Relaxed point defects in Ti2SiC (P63/mmc)

Each is one defect in a periodic cell, named by the atoms that it adds and removes. Nearby atoms may have rearranged, and its site needn't be the most stable one. Unless it was free, the lattice is the bulk crystal's, which may come from another functional.

As in place of one C atom (AsC23Si24Ti48), relaxed in r2SCAN:
96
Lattice="-9.1368 -5.2751 0 9.1368 -5.2751 0 0 0 12.8047" pbc="T T T"
C -4.566 -7.911 0.001
C -1.535 -7.887 0.001
C 1.54 -7.887 0.001
As -9.134 -5.274 0.001
C -6.06 -5.274 0.001
C -3.043 -5.273 0.001
C 0.003 -5.274 0.001
C 3.048 -5.274 0.001
C 6.065 -5.274 0.001
C -1.535 -2.661 0.001
C 1.539 -2.661 0.001
C -4.566 -2.636 0
Ti -6.077 -7.039 1.171
Ti -3.059 -7.009 1.179
Ti 0.003 -7.019 1.171
Ti 3.064 -7.01 1.178
Ti -4.539 -4.392 1.178
Ti -1.531 -4.419 1.179
Ti 1.537 -4.42 1.179
Ti 4.544 -4.392 1.179
Ti -3.055 -1.764 1.171
Ti -1.683 -9.576 1.298
Ti -7.449 -4.301 1.298
Ti 0.002 -1.944 1.298
Si 0.003 -8.751 3.217
Si -3.193 -8.702 3.23
Si -7.577 -6.172 3.217
Si -4.58 -6.169 3.209
Si -1.499 -6.155 3.209
Si 1.504 -6.157 3.209
Si 4.585 -6.171 3.209
Si 0.004 -3.689 3.23
Si -3.052 -3.494 3.209
Si 3.057 -3.496 3.209
Si -5.935 -3.427 3.229
Si -1.555 -0.898 3.217
Ti -1.527 -9.666 5.213
Ti -6.087 -7.033 5.241
Ti -3.045 -7.025 5.237
Ti 0.002 -7.03 5.242
Ti 3.05 -7.025 5.237
Ti -7.605 -4.391 5.213
Ti -4.559 -4.396 5.237
Ti -1.526 -4.4 5.236
Ti 1.531 -4.4 5.237
Ti 4.563 -4.396 5.236
Ti -3.045 -1.758 5.242
Ti 0.002 -1.765 5.213
C -4.566 -7.911 6.403
C -1.519 -7.914 6.403
C 1.524 -7.914 6.403
C -9.134 -5.274 6.402
C -6.092 -5.274 6.403
C -3.043 -5.274 6.404
C 0.003 -5.274 6.403
C 3.048 -5.274 6.404
C 6.096 -5.274 6.403
C -4.566 -2.636 6.404
C -1.519 -2.634 6.403
C 1.524 -2.634 6.403
Ti -3.044 -8.79 7.565
Ti 0.002 -8.783 7.593
Ti -7.605 -6.157 7.593
Ti -4.559 -6.151 7.57
Ti 4.563 -6.151 7.571
Ti -1.526 -6.148 7.57
Ti 1.531 -6.148 7.57
Ti -6.088 -3.515 7.566
Ti -3.045 -3.523 7.571
Ti 0.002 -3.516 7.565
Ti 3.05 -3.523 7.57
Ti -1.527 -0.882 7.593
Si -1.548 -9.652 9.59
Si -5.932 -7.121 9.578
Si -3.056 -7.055 9.598
Si 3.06 -7.053 9.598
Si 0.004 -6.852 9.577
Si -7.583 -4.378 9.59
Si -4.578 -4.374 9.598
Si -1.493 -4.396 9.598
Si 1.499 -4.394 9.598
Si 4.583 -4.371 9.598
Si -3.197 -1.846 9.577
Si 0.004 -1.79 9.59
Ti 0.002 -8.603 11.509
Ti -7.449 -6.247 11.509
Ti -1.683 -0.971 11.509
Ti -3.054 -8.784 11.636
Ti -4.538 -6.155 11.628
Ti 4.544 -6.155 11.628
Ti -1.532 -6.128 11.628
Ti 1.537 -6.128 11.628
Ti -6.077 -3.509 11.635
Ti -3.058 -3.538 11.628
Ti 0.003 -3.528 11.636
Ti 3.064 -3.538 11.628
